Relaxed surfaces of ZnGeSb2 (I-42d)

Miller indices refer to the conventional cell with roughly a = 6.2 Å, c = 12.3 Å. A slab's termination, or an adsorbate's site, needn't be the most stable one. Unless it was free, the lattice is the bulk crystal's, which may come from another functional.

A (101) slab (6 Ge, 12 Sb and 6 Zn atoms), relaxed in r2SCAN with the first 10 atoms held:
24
Lattice="6.0736 0 0 -3.0368 6.7351 0 0 0 29.8659" pbc="T T F"
Zn 3.037 3.996 11.884
Sb 1.53 1.97 12.561
Zn 0 6.679 13.239
Sb -1.518 4.658 13.906
Ge 0 2.627 14.594
Sb 4.544 0.601 15.272
Ge 3.037 5.31 15.949
Sb 1.518 3.279 16.637
Zn 3.037 1.258 17.305
Sb -1.507 5.967 17.982
Sb 1.986 5.342 7.13
Zn 2.591 2.965 8.08
Sb 1.282 0.474 8.293
Ge 0.113 5.397 9.047
Sb 4.581 3.305 9.78
Ge -0.001 1.244 10.503
Sb 1.465 5.998 11.239
Zn -0.066 3.868 18.681
Sb 4.419 1.911 19.415
Ge 3.018 6.663 20.038
Sb 1.663 4.427 20.62
Ge 3.264 2.566 21.794
Zn -0.094 5.71 21.922
Sb 1.209 0.775 22.261

A (110) slab (6 Ge, 12 Sb and 6 Zn atoms), relaxed in r2SCAN:
24
Lattice="7.3881 0 0 -2.395 6.9891 0 0 0 25.0328" pbc="T T F"
Sb 2.459 6.153 6.629
Sb -0.113 2.656 6.965
Ge 7.025 0.106 7.566
Zn 2.227 3.748 7.594
Zn 1.533 6.89 9.042
Sb -1.021 6.134 9.249
Sb 3.787 2.53 9.294
Ge -1.131 3.488 9.268
Sb 2.616 6.039 11.319
Zn -2.321 6.965 11.421
Sb 0.073 2.577 11.46
Ge 2.594 3.398 11.504
Ge 1.396 6.892 13.528
Zn -1.123 3.47 13.612
Sb -1.124 6.071 13.573
Sb 3.814 2.544 13.714
Sb 2.589 6.024 15.739
Sb 0.176 2.639 15.783
Ge -2.329 6.982 15.764
Zn 2.73 3.395 15.991
Zn 3.425 0.254 17.438
Ge 5.828 3.6 17.467
Sb -1.311 6.15 18.068
Sb 3.656 2.658 18.404

A (101) slab (12 Ge, 24 Sb and 12 Zn atoms), relaxed in r2SCAN with the first 22 atoms held:
48
Lattice="7.3881 0 0 -2.395 11.0737 0 0 0 30.5436" pbc="T T F"
Zn 4.892 1.126 11.884
Zn 0 6.663 11.884
Sb 3.664 3.332 12.561
Sb -1.228 8.869 12.561
Zn 1.197 2.791 13.239
Zn 3.694 8.328 13.239
Sb -0.021 5.006 13.906
Sb 2.476 10.543 13.906
Ge 4.892 4.457 14.594
Ge 0 9.994 14.594
Sb 1.177 1.147 15.272
Sb 3.673 6.684 15.272
Ge 6.089 0.586 15.949
Ge 1.197 6.123 15.949
Sb 4.861 2.805 16.637
Sb -0.03 8.342 16.637
Zn 2.395 2.251 17.305
Zn 4.892 7.788 17.305
Sb 1.167 4.458 17.982
Sb 3.664 9.995 17.982
Zn 6.089 3.917 18.66
Zn 1.197 9.454 18.66
Sb 1.608 6.981 7.17
Sb 5.097 9.544 8.215
Zn -0.767 7.391 8.265
Zn 3.428 2.073 8.398
Sb 2.07 4.318 8.507
Ge -0.408 3.101 8.82
Ge 2.683 8.647 8.997
Sb 1.325 10.951 9.782
Sb 6.117 5.429 9.892
Ge -1.254 10.535 10.459
Ge 3.611 5.083 10.58
Sb -0.005 1.763 11.139
Sb 2.441 7.31 11.263
Sb 4.833 6.151 19.276
Sb 2.534 0.683 19.404
Ge 0.038 0.047 20.008
Ge 2.412 5.52 20.056
Sb 6.091 2.223 20.698
Sb 0.937 7.662 20.688
Ge 5.776 7.161 21.51
Ge 3.712 1.358 21.77
Zn 2.681 8.962 22.007
Sb 2.703 3.926 22.186
Sb 5.109 9.665 22.272
Zn -0.203 3.891 22.43
Sb 5.155 5.36 23.413

A (211) slab (8 Ge, 16 Sb and 8 Zn atoms), relaxed in r2SCAN with the first 12 atoms held:
32
Lattice="7.3881 0 0 -0.1016 11.3292 0 0 0 24.5565" pbc="T T F"
Zn 6.089 5.653 10.452
Sb 3.623 6.459 10.773
Zn 4.892 1.606 11.114
Sb 2.425 2.405 11.45
Ge 3.592 8.887 11.777
Sb 1.117 9.699 12.118
Ge 2.395 4.839 12.439
Sb 7.307 5.657 12.765
Zn 1.197 0.792 13.101
Sb 6.119 1.597 13.423
Zn 7.286 8.073 13.764
Sb 4.82 8.872 14.1
Sb 2.49 4.046 7.265
Ge 5.123 4.335 7.272
Sb 0.872 0.11 7.858
Sb 6.989 7.233 8.481
Zn 3.101 10.722 8.482
Zn 1.902 6.142 8.761
Ge 1.237 2.517 9.067
Sb 6.074 3.193 9.43
Ge 0.009 9.558 9.666
Sb 4.953 10.495 10.185
Ge 6.092 3.962 14.553
Sb 3.551 4.909 14.851
Ge 4.903 11.327 15.123
Zn 3.003 7.487 15.341
Sb 2.544 0.824 15.414
Zn 1.912 3.258 16.047
Sb 0.706 7.941 16.413
Ge 0.851 10.483 16.52
Sb 6.926 3.414 17.063
Sb 6.302 0.566 17.415

A (100) slab (8 Ge, 16 Sb and 8 Zn atoms), relaxed in r2SCAN:
32
Lattice="6.0736 0 0 0 12.0231 0 0 0 26.4499" pbc="T T F"
Sb 4.806 11.286 6.982
Sb 0.78 1.349 7.13
Ge 2.893 0.236 8.637
Ge 5.541 3.186 8.721
Zn 5.668 9.568 8.755
Zn 3.798 5.018 9.016
Sb 4.635 7.42 9.953
Sb 1.477 4.312 10.078
Sb 1.6 10.463 10.115
Sb 4.399 1.516 10.394
Ge 0.118 5.996 11.62
Ge 3.126 8.909 11.624
Zn 6.066 11.943 11.608
Zn 2.903 3.015 11.85
Sb 1.41 1.439 13.245
Sb 4.54 4.511 13.222
Sb 1.627 7.451 13.205
Sb 4.571 10.523 13.228
Zn 0.134 9.026 14.6
Ge 5.984 2.898 14.826
Zn 3.044 5.931 14.842
Ge 2.919 12.007 14.83
Sb 4.711 7.528 16.056
Sb 1.437 4.451 16.335
Sb 1.56 10.324 16.372
Sb 4.475 1.409 16.497
Zn 5.312 11.029 17.434
Zn 3.443 3.556 17.695
Ge 3.569 9.197 17.729
Ge 0.144 6.247 17.813
Sb 2.257 7.36 19.32
Sb 4.304 5.274 19.468

A (312) slab (12 Ge, 24 Sb and 12 Zn atoms), relaxed in r2SCAN with the first 16 atoms held:
48
Lattice="7.3881 0 0 -2.5981 16.4064 0 0 0 23.8953" pbc="T T F"
Ge 1.197 1.853 10.799
Zn 2.395 5.955 10.799
Zn 3.592 10.056 10.799
Ge 4.79 14.158 10.799
Sb 1.126 10.799 11.246
Sb 6.11 2.599 11.267
Sb -0.072 6.689 11.26
Sb 2.314 14.912 11.253
Zn 4.892 0.729 12.629
Zn 6.089 4.83 12.629
Ge -0.102 8.932 12.629
Ge 1.096 13.034 12.629
Sb 2.425 1.463 13.089
Sb 3.623 5.573 13.076
Sb 4.811 9.686 13.083
Sb -1.38 13.779 13.096
Ge 3.546 11.677 7.039
Sb 4.675 1.069 7.056
Sb 5.808 5.119 7.295
Sb -0.125 9.157 7.319
Ge 2.436 9.437 7.748
Zn 0.749 4.292 7.794
Zn 6.845 0.198 7.903
Sb 1.529 13.056 7.977
Zn 1.421 15.551 8.745
Ge 5.042 3.018 8.831
Ge 6.225 7.262 8.899
Zn -0.079 11.277 8.933
Sb 3.652 7.814 9.374
Sb 4.845 11.879 9.439
Sb -1.205 15.969 9.408
Sb 2.551 3.713 9.466
Ge 2.341 3.7 14.528
Ge 3.702 7.807 14.539
Zn -1.232 15.971 14.521
Zn 4.906 11.816 14.663
Sb 6.313 0.452 14.839
Sb 1.205 8.621 14.93
Sb -0.209 4.404 14.986
Sb 2.272 12.698 15.002
Ge 1.883 15.26 15.674
Zn -0.491 6.839 15.865
Zn 0.438 10.999 15.888
Ge 6.217 2.436 16.626
Sb 3.502 2.813 16.799
Sb 2.58 0.058 16.896
Sb 4.848 8.035 16.937
Sb 5.557 10.872 17.047

A (102) slab (10 Ge, 20 Sb and 10 Zn atoms), relaxed in r2SCAN:
40
Lattice="6.0736 0 0 0 17.0913 0 0 0 22.8411" pbc="T T F"
Sb 1.42 12.891 6.699
Sb 1.308 8.539 6.762
Sb 1.421 4.149 6.944
Sb 1.53 17.076 6.894
Zn 2.66 6.437 7.462
Zn 2.614 10.681 7.476
Ge 2.699 14.865 7.648
Ge 2.818 2.082 7.703
Ge 0.164 8.544 9.118
Sb 4.703 10.713 9.087
Zn 0.295 12.773 9.14
Sb 4.612 6.436 9.199
Zn 0.167 17.005 9.236
Ge 0.088 4.299 9.255
Sb 4.715 14.871 9.317
Sb 4.731 2.066 9.422
Zn 3.095 6.432 11.333
Ge 3.235 10.688 11.305
Sb 1.64 4.251 11.421
Sb 1.61 8.577 11.388
Sb 1.627 12.797 11.421
Zn 3.095 2.07 11.508
Ge 3.235 14.905 11.536
Sb 1.61 17.016 11.453
Sb 4.731 6.436 13.419
Sb 4.715 10.722 13.525
Sb 4.612 2.066 13.643
Ge 0.088 4.203 13.586
Zn 0.167 8.588 13.605
Zn 0.295 12.82 13.701
Ge 0.164 17.049 13.723
Sb 4.703 14.88 13.754
Ge 2.818 6.42 15.138
Ge 2.699 10.728 15.193
Zn 2.66 2.065 15.379
Zn 2.614 14.912 15.365
Sb 1.421 4.353 15.897
Sb 1.53 8.517 15.947
Sb 1.42 12.702 16.142
Sb 1.308 17.054 16.079

A (103) slab (8 Ge, 16 Sb and 8 Zn atoms), relaxed in r2SCAN with the first 12 atoms held:
32
Lattice="6.0736 0 0 -3.0368 10.9151 0 0 0 27.2485" pbc="T T F"
Ge 3.037 4.087 11.321
Sb 1.518 6.192 11.733
Zn 3.037 8.277 12.158
Sb 1.53 10.372 12.576
Zn 0 1.552 12.994
Sb 4.555 3.638 13.418
Ge 0 5.743 13.83
Sb -1.53 7.838 14.248
Ge 0 9.933 14.666
Sb 1.518 1.122 15.078
Zn 3.037 3.208 15.503
Sb 1.53 5.303 15.921
Sb 1.378 7.167 7.179
Ge 1.922 4.716 7.937
Sb 4.359 0.269 8.094
Ge 2.779 9.018 8.322
Zn -0.378 2.314 9.028
Sb 4.367 4.605 9.072
Zn 0.095 6.518 9.521
Sb -1.427 8.624 10.078
Ge 0.016 10.839 10.423
Sb 1.456 1.999 10.857
Zn 3.09 7.36 16.394
Sb 1.473 9.418 16.845
Ge 0.037 0.645 17.278
Sb 4.628 2.802 17.586
Ge 0.094 4.946 18.093
Zn -0.571 9.306 18.617
Sb -1.802 6.746 18.653
Zn 2.619 2.588 19.256
Sb 1.183 0.399 19.639
Sb 2.09 5.109 19.935

A (001) slab (12 Ge, 24 Sb and 12 Zn atoms), relaxed in r2SCAN:
48
Lattice="6.0736 0 0 0 12.1473 0 0 0 32.3147" pbc="T T F"
Sb 4.151 2.148 6.82
Sb 1.98 4.096 6.864
Ge 0.008 3.118 8.445
Zn 3.358 0.548 8.679
Zn 2.682 5.738 8.737
Ge 5.162 8.35 8.869
Sb 4.641 10.712 9.863
Sb 1.428 7.664 10.015
Sb 1.431 1.56 10.07
Sb 4.647 4.645 10.089
Zn 3.116 9.132 11.422
Zn 3.09 3.045 11.503
Ge 0.031 12.098 11.604
Ge 0.109 6.071 11.676
Sb 4.581 1.538 13.08
Sb 1.625 4.492 13.145
Sb 4.586 7.649 13.078
Sb 1.618 10.56 13.07
Zn 0.04 3.019 14.61
Ge 3.113 6.082 14.649
Zn 0.061 9.106 14.607
Ge 3.081 12.145 14.631
Sb 4.664 10.638 16.147
Sb 1.52 1.518 16.157
Sb 4.664 4.547 16.168
Sb 1.538 7.592 16.157
Zn 0.04 0.018 17.705
Ge 3.081 3.039 17.684
Zn 0.061 6.078 17.708
Ge 3.113 9.102 17.665
Sb 4.581 1.499 19.235
Sb 1.618 4.624 19.244
Sb 4.586 7.535 19.237
Sb 1.625 10.692 19.17
Ge 0.109 9.113 20.639
Ge 0.031 3.086 20.711
Zn 3.09 12.139 20.812
Zn 3.116 6.052 20.892
Sb 1.431 1.477 22.245
Sb 4.647 10.539 22.226
Sb 1.428 7.52 22.299
Sb 4.641 4.472 22.452
Ge 5.162 6.834 23.445
Zn 3.358 2.489 23.635
Zn 2.682 9.446 23.577
Ge 0.008 12.066 23.87
Sb 4.151 0.889 25.494
Sb 1.98 11.088 25.451

A (211) slab (8 Ge, 16 Sb and 8 Zn atoms), relaxed in r2SCAN with the first 12 atoms held:
32
Lattice="7.3881 0 0 -0.1016 11.3292 0 0 0 24.5417" pbc="T T F"
Zn 2.395 6.467 10.452
Sb 7.317 7.267 10.788
Ge 1.197 2.42 11.114
Sb 6.11 3.231 11.455
Ge 7.286 9.701 11.777
Sb 4.811 10.519 12.103
Zn 6.089 5.653 12.439
Sb 3.623 6.459 12.76
Zn 4.892 1.606 13.101
Sb 2.425 2.405 13.437
Ge 3.592 8.887 13.764
Sb 1.117 9.699 14.105
Sb 5.782 5.177 7.237
Sb 4.612 1.017 7.587
Zn 0.702 4.376 7.799
Ge 6.351 7.703 8.263
Zn 6.771 0.138 8.47
Ge 5.048 3.248 8.981
Sb 3.933 8.171 9.218
Sb 2.552 4.042 9.496
Zn 3.78 10.719 9.54
Sb 1.225 11.286 10.101
Ge 2.343 4.838 14.516
Sb 7.146 5.533 14.862
Zn 1.391 0.755 15.168
Sb 6.33 1.65 15.326
Zn 6.839 8.074 15.342
Sb 4.484 8.86 16.272
Ge 4.524 0.185 16.387
Ge 6.182 3.877 16.786
Sb 3.485 4.301 16.908
Sb 2.627 1.566 17.419

A (101) slab (12 Ge, 24 Sb and 12 Zn atoms), relaxed in r2SCAN:
48
Lattice="6.0736 0 0 0 13.4701 0 0 0 30.5436" pbc="T T F"
Sb 5.136 12.065 7.232
Sb 4.633 7.237 8.123
Zn 5.793 9.645 8.163
Sb 1.185 0.462 8.332
Zn 2.024 3.351 8.47
Ge 0.268 5.17 8.934
Ge 3.211 12.218 9.098
Sb 1.778 10.03 9.707
Sb 4.452 3.401 9.753
Ge 3.257 7.91 10.356
Ge 5.924 1.272 10.507
Sb 1.521 6.032 11.141
Sb 4.506 12.708 11.329
Zn 0.126 10.707 11.718
Zn 3.055 4.064 11.871
Sb 1.532 2.004 12.468
Sb 4.664 8.696 12.481
Zn 0.051 6.671 13.2
Zn 2.984 13.441 13.307
Sb 4.588 4.667 13.893
Sb 1.481 11.397 13.884
Ge 3.062 9.376 14.528
Ge 0.038 2.621 14.573
Sb 1.525 7.329 15.241
Sb 4.562 0.609 15.303
Ge 3.075 5.316 15.971
Ge 0.026 12.031 16.015
Sb 1.552 3.27 16.65
Sb 4.518 10.01 16.66
Zn 6.021 7.966 17.237
Zn 3.088 1.266 17.344
Sb 4.569 5.933 18.075
Sb 1.627 12.711 18.062
Zn 0.018 3.873 18.672
Zn 3.163 10.7 18.825
Sb 1.469 8.699 19.215
Sb 4.558 1.905 19.403
Ge 2.887 6.666 20.037
Ge 0.22 0.027 20.188
Sb 1.415 4.537 20.79
Sb 4.815 11.378 20.837
Ge 0.174 9.189 21.446
Ge 3.304 2.767 21.61
Zn 5.061 4.587 22.074
Sb 4.222 7.475 22.211
Sb 1.596 0.701 22.42
Zn 2.756 11.763 22.381
Sb 2.099 9.343 23.312

A (103) slab (16 Ge, 32 Sb and 16 Zn atoms), relaxed in r2SCAN with the first 22 atoms held:
64
Lattice="6.0736 0 0 0 21.8302 0 0 0 27.6604" pbc="T T F"
Zn 3.037 8.277 11.74
Zn 0 19.192 11.74
Sb 1.53 10.372 12.158
Sb 4.567 21.287 12.158
Zn 0 1.552 12.576
Zn 3.037 12.467 12.576
Sb 4.555 3.638 13
Sb 1.518 14.553 13
Ge 0 5.743 13.412
Ge 3.037 16.658 13.412
Sb 4.544 7.838 13.83
Sb 1.507 18.753 13.83
Ge 0 9.933 14.248
Ge 3.037 20.848 14.248
Sb 1.518 1.122 14.66
Sb 4.555 12.037 14.66
Zn 3.037 3.208 15.085
Zn 0 14.123 15.085
Sb 1.53 5.303 15.503
Sb 4.567 16.218 15.503
Zn 3.037 7.398 15.921
Zn 0 18.313 15.921
Sb 2.195 6.355 7.292
Sb 1.425 10.951 7.721
Sb 4.351 0.164 7.777
Ge 2.818 8.725 8.145
Sb 1.182 15.337 8.405
Ge 5.241 19.584 8.52
Zn 5.565 2.266 8.639
Sb 4.322 4.743 8.598
Zn 2.594 13.138 8.706
Zn 0.177 6.45 9.127
Zn 2.685 17.129 9.505
Sb 1.546 19.547 9.555
Sb 4.807 8.58 9.766
Ge 0.043 10.843 10.012
Ge 2.965 21.749 10.016
Sb 1.432 2.075 10.436
Sb 4.526 12.902 10.447
Ge 0.086 14.973 10.785
Ge 3.076 4.127 10.871
Sb 1.528 6.191 11.331
Sb 4.585 17.071 11.285
Sb 4.565 20.399 16.33
Sb 1.548 9.52 16.375
Ge 0.039 0.633 16.789
Ge 3.123 11.617 16.876
Sb 4.469 2.685 17.224
Sb 1.489 13.688 17.214
Ge 6.001 4.841 17.644
Ge 3.079 15.747 17.648
Sb 1.77 18.011 17.894
Sb 4.582 7.043 18.106
Zn 5.722 9.462 18.155
Zn 3.214 20.14 18.533
Zn 2.528 2.494 19.022
Zn 5.631 13.452 18.955
Sb 1.285 0.017 19.062
Ge 2.204 7.006 19.141
Sb 4.219 11.253 19.256
Ge 5.855 17.865 19.516
Sb 1.314 4.596 19.883
Sb 4.462 15.639 19.939
Sb 5.231 20.235 20.368

A (100) slab (8 Ge, 16 Sb and 8 Zn atoms), relaxed in r2SCAN:
32
Lattice="6.0736 0 0 0 12.0231 0 0 0 26.4273" pbc="T T F"
Ge 2.157 10.117 6.977
Zn 3.069 2.943 8.176
Sb 4.909 4.646 8.319
Sb 1.265 1.183 8.547
Sb 2.156 8.077 8.6
Sb 4.216 10.157 8.689
Zn 3.287 5.882 10.01
Ge 6.014 2.981 10.089
Zn 0.214 8.987 10.178
Ge 3.001 12.006 10.205
Sb 1.567 4.554 11.541
Sb 4.679 7.481 11.617
Sb 4.553 1.477 11.722
Sb 1.494 10.572 11.811
Zn 2.966 3.007 13.093
Ge 0.102 6.015 13.233
Ge 3.139 9.014 13.195
Zn 6.003 -0.001 13.334
Sb 4.531 4.457 14.617
Sb 1.516 1.529 14.705
Sb 1.642 7.548 14.811
Sb 4.604 10.475 14.886
Ge 6.037 3.023 16.223
Zn 3.251 6.042 16.249
Ge 2.978 0.025 16.338
Zn 0.25 9.147 16.417
Sb 1.179 4.872 17.739
Sb 5.193 6.951 17.827
Sb 4.302 1.822 17.881
Sb 1.872 10.383 18.109
Zn 0.032 0.063 18.252
Ge 5.194 4.912 19.45

A (101) slab (16 Ge, 32 Sb and 16 Zn atoms), relaxed in r2SCAN with the first 22 atoms held:
64
Lattice="6.0736 0 0 0 13.4701 0 0 0 35.9648" pbc="T T F"
Ge 0 2.627 14.594
Ge 3.037 9.362 14.594
Sb 4.544 0.601 15.272
Sb 1.507 7.336 15.272
Ge 3.037 5.31 15.949
Ge 0 12.045 15.949
Sb 1.518 3.279 16.637
Sb 4.555 10.014 16.637
Zn 3.037 1.258 17.305
Zn 0 7.993 17.305
Sb 4.567 5.967 17.982
Sb 1.53 12.702 17.982
Zn 0 3.941 18.66
Zn 3.037 10.676 18.66
Sb 4.555 1.92 19.328
Sb 1.518 8.655 19.328
Ge 3.037 6.624 20.015
Ge 0 13.359 20.015
Sb 1.507 4.598 20.693
Sb 4.544 11.333 20.693
Ge 3.037 2.571 21.371
Ge 0 9.307 21.371
Sb 5.109 12.065 7.231
Sb 4.598 7.233 8.139
Zn 5.755 9.643 8.165
Sb 1.162 0.461 8.33
Zn 1.996 3.376 8.484
Ge 0.235 5.181 8.961
Ge 3.183 12.211 9.099
Sb 1.748 10.02 9.7
Sb 4.423 3.397 9.752
Ge 3.228 7.911 10.375
Ge 5.897 1.269 10.505
Sb 1.493 6.038 11.166
Sb 4.489 12.7 11.323
Zn 0.101 10.688 11.718
Zn 3.023 4.055 11.869
Sb 1.491 2.005 12.479
Sb 4.615 8.705 12.508
Zn 0.022 6.697 13.226
Zn 2.957 13.445 13.28
Sb 4.562 4.67 13.881
Sb 1.485 11.38 13.864
Sb 1.525 0.529 22.084
Sb 4.522 7.288 22.1
Zn 5.993 5.224 22.684
Zn 3.059 11.972 22.739
Sb 4.528 3.193 23.486
Sb 1.578 9.964 23.456
Zn 6.06 1.144 24.095
Zn 3.138 7.981 24.247
Sb 1.452 5.968 24.642
Sb 4.53 12.631 24.798
Ge 2.86 3.929 25.46
Ge 0.192 10.758 25.59
Sb 1.386 1.801 26.213
Sb 4.785 8.649 26.264
Ge 0.146 6.458 26.866
Ge 3.271 0.018 27.004
Zn 5.032 1.822 27.481
Sb 4.199 4.738 27.634
Zn 2.719 9.026 27.8
Sb 1.561 11.436 27.826
Sb 2.072 6.604 28.734

A (100) slab (12 Ge, 24 Sb and 12 Zn atoms), relaxed in r2SCAN with the first 20 atoms held:
48
Lattice="6.0736 0 0 0 12.0231 0 0 0 32.5236" pbc="T T F"
Sb 1.518 1.503 13.214
Sb 4.544 4.509 13.225
Sb 1.518 7.514 13.236
Sb 4.567 10.52 13.225
Ge 3.037 0 14.743
Ge 0 3.006 14.743
Zn 3.037 6.012 14.743
Zn 0 9.017 14.743
Sb 4.555 1.503 16.273
Sb 1.53 4.509 16.262
Sb 4.555 7.514 16.25
Sb 1.507 10.52 16.262
Zn 0 0 17.78
Zn 3.037 3.006 17.78
Ge 0 6.012 17.78
Ge 3.037 9.017 17.78
Sb 1.518 1.503 19.287
Sb 4.544 4.509 19.299
Sb 1.518 7.514 19.31
Sb 4.567 10.52 19.299
Sb 4.821 11.322 6.979
Sb 0.802 1.382 7.123
Ge 2.909 0.267 8.637
Ge 5.559 3.204 8.723
Zn 5.638 9.607 8.775
Zn 3.817 5.042 9.006
Sb 4.585 7.461 9.97
Sb 1.474 4.392 10.056
Sb 1.589 10.507 10.107
Sb 4.433 1.528 10.396
Ge 0.071 6.033 11.623
Ge 3.063 8.946 11.644
Zn 0.033 11.976 11.664
Zn 2.936 3.078 11.772
Zn 0.101 9.09 20.752
Ge 2.966 0.022 20.9
Ge 6.048 2.934 20.879
Zn 3.003 5.964 20.86
Sb 4.677 7.539 22.127
Sb 1.448 4.495 22.416
Sb 1.563 10.404 22.468
Sb 4.525 1.449 22.554
Zn 5.294 11.054 23.517
Zn 3.472 3.596 23.749
Ge 3.551 9.215 23.801
Ge 0.127 6.279 23.886
Sb 2.235 7.394 25.4
Sb 4.289 5.31 25.545

A (110) slab (10 Ge, 20 Sb and 10 Zn atoms), relaxed in r2SCAN with the first 16 atoms held:
40
Lattice="7.3881 0 0 -2.395 6.9891 0 0 0 33.6222" pbc="T T F"
Ge 3.694 0 13.59
Sb 3.724 2.627 13.598
Zn -1.197 3.495 13.59
Sb -1.177 6.109 13.582
Ge 0 0 15.737
Sb 0.03 2.627 15.729
Zn 2.497 3.495 15.737
Sb 2.517 6.109 15.745
Zn 3.694 0 17.885
Sb 3.715 2.614 17.877
Ge -1.197 3.495 17.885
Sb -1.167 6.122 17.893
Zn 0 0 20.032
Sb 0.021 2.614 20.04
Ge 2.497 3.495 20.032
Sb 2.527 6.122 20.024
Sb 2.35 6.248 6.639
Sb -0.21 2.716 6.929
Zn 2.118 3.827 7.549
Ge 6.936 0.17 7.556
Zn 1.438 6.957 9.076
Sb 3.683 2.601 9.229
Ge 6.157 3.543 9.235
Sb -1.117 6.19 9.25
Zn -0.003 0.022 11.437
Sb -0.023 2.63 11.421
Ge 2.48 3.474 11.422
Sb 2.518 6.122 11.363
Zn -1.201 3.517 22.185
Sb -1.221 6.124 22.201
Ge 1.282 6.968 22.2
Sb 3.715 2.627 22.259
Ge 7.354 0.048 24.387
Sb 0.081 2.695 24.372
Sb 2.485 6.095 24.393
Zn 2.636 3.463 24.546
Zn 3.316 0.332 26.073
Ge 5.738 3.665 26.066
Sb -1.408 6.21 26.693
Sb 3.547 2.754 26.983

A (114) slab (16 Ge, 32 Sb and 16 Zn atoms), relaxed in r2SCAN with the first 24 atoms held:
64
Lattice="8.5894 0 0 4.2947 10.4841 0 0 0 32.7585" pbc="T T F"
Zn 4.295 3.375 13.301
Ge 8.589 3.375 13.301
Sb 4.287 5.99 13.306
Sb 8.597 6.003 13.296
Ge 6.442 6.858 14.532
Zn 10.737 6.858 14.532
Sb 6.434 9.486 14.528
Sb 10.745 9.473 14.537
Sb 4.303 2.484 15.759
Sb 8.581 2.471 15.768
Zn 4.295 10.341 15.764
Ge 8.589 10.341 15.764
Ge 2.147 3.34 16.995
Zn 6.442 3.34 16.995
Sb 6.45 5.954 16.999
Sb 10.729 5.967 16.99
Ge 4.295 6.822 18.226
Zn 8.589 6.822 18.226
Sb 8.581 9.437 18.231
Sb 4.303 9.45 18.222
Sb 2.155 2.436 19.462
Sb 6.434 2.449 19.453
Zn 6.442 10.305 19.457
Ge 10.737 10.305 19.457
Sb 10.433 9.941 6.642
Sb 6.222 10.012 6.847
Zn 11.218 7.71 7.608
Ge 5.13 7.844 7.603
Sb 3.691 2.623 7.866
Ge 4.134 0.015 8.254
Zn 12.464 10.373 8.283
Zn 5.743 3.826 8.865
Sb 7.986 2.425 9.126
Sb 6.306 6.3 9.428
Sb 10.539 6.051 9.544
Ge 1.872 3.388 9.637
Ge 4.143 6.834 10.844
Zn 8.462 6.954 10.838
Sb 4.181 9.461 10.778
Sb 8.429 9.568 10.758
Sb 6.562 2.501 11.78
Ge 10.63 10.335 12.025
Zn 6.317 10.365 12.041
Sb 2.175 2.492 12.097
Zn 4.301 3.289 20.711
Sb 4.285 5.914 20.731
Sb 8.603 5.937 20.693
Ge 8.582 3.286 20.753
Ge 6.453 6.855 21.942
Sb 10.78 9.398 21.92
Zn 10.73 6.782 21.96
Sb 6.452 9.507 22.019
Sb 4.118 2.449 23.19
Sb 8.615 2.438 23.29
Zn 4.259 10.281 23.259
Ge 8.693 10.292 23.255
Zn 6.331 3.505 23.938
Sb 10.537 5.635 24.378
Sb 6.353 6.077 24.525
Ge 2.113 2.988 24.918
Ge 3.952 7.09 25.063
Zn 8.636 7.247 25.168
Sb 12.128 9.519 25.754
Sb 9.244 9.662 25.807
